Relaxed surfaces of GdGe7Te20MnBi7 (Cm)

Miller indices refer to the conventional cell with roughly a = 15.0 Å, b = 8.6 Å, c = 17.4 Å, beta = 90.3°. A slab's termination, or an adsorbate's site, needn't be the most stable one. Unless it was free, the lattice is the bulk crystal's, which may come from another functional.

A (001) slab (7 Bi, 1 Gd, 7 Ge, 1 Mn and 20 Te atoms, net moment 12 μB), relaxed in r2SCAN+rVV10 with the first 12 atoms held:
36
Lattice="8.6084 0 0 -4.3042 7.481 0 0 0 29.8848" pbc="T T F"
Gd 4.304 7.473 13.134
Ge 4.304 0.229 13.202
Ge -2.128 3.848 13.195
Ge 2.128 3.848 13.195
Te 0 2.5 14.957
Te 4.304 2.485 14.972
Te -2.15 6.222 14.953
Te 2.15 6.222 14.953
Ge 2.168 1.366 16.629
Ge 6.44 1.366 16.629
Ge 4.304 5.199 16.593
Ge 0 5.004 16.848
Te 0 0.024 7.689
Te 4.304 0.169 7.839
Te 2.279 3.691 7.845
Te 6.329 3.691 7.845
Bi 0 2.605 9.391
Bi -2.135 6.265 9.365
Bi 2.135 6.265 9.365
Mn 4.304 2.514 9.495
Te 2.284 1.338 11.521
Te 6.324 1.338 11.521
Te 4.304 4.835 11.518
Te 0 4.989 11.602
Te 2.157 3.726 18.327
Te 6.451 3.726 18.327
Te 0 7.475 18.336
Te 4.304 7.478 18.328
Bi 0 2.551 20.413
Bi -2.162 6.272 20.424
Bi 2.162 6.272 20.424
Bi 4.304 2.499 20.518
Te 2.136 1.229 22.192
Te 6.472 1.229 22.192
Te 0 4.982 22.167
Te 4.304 4.982 22.192
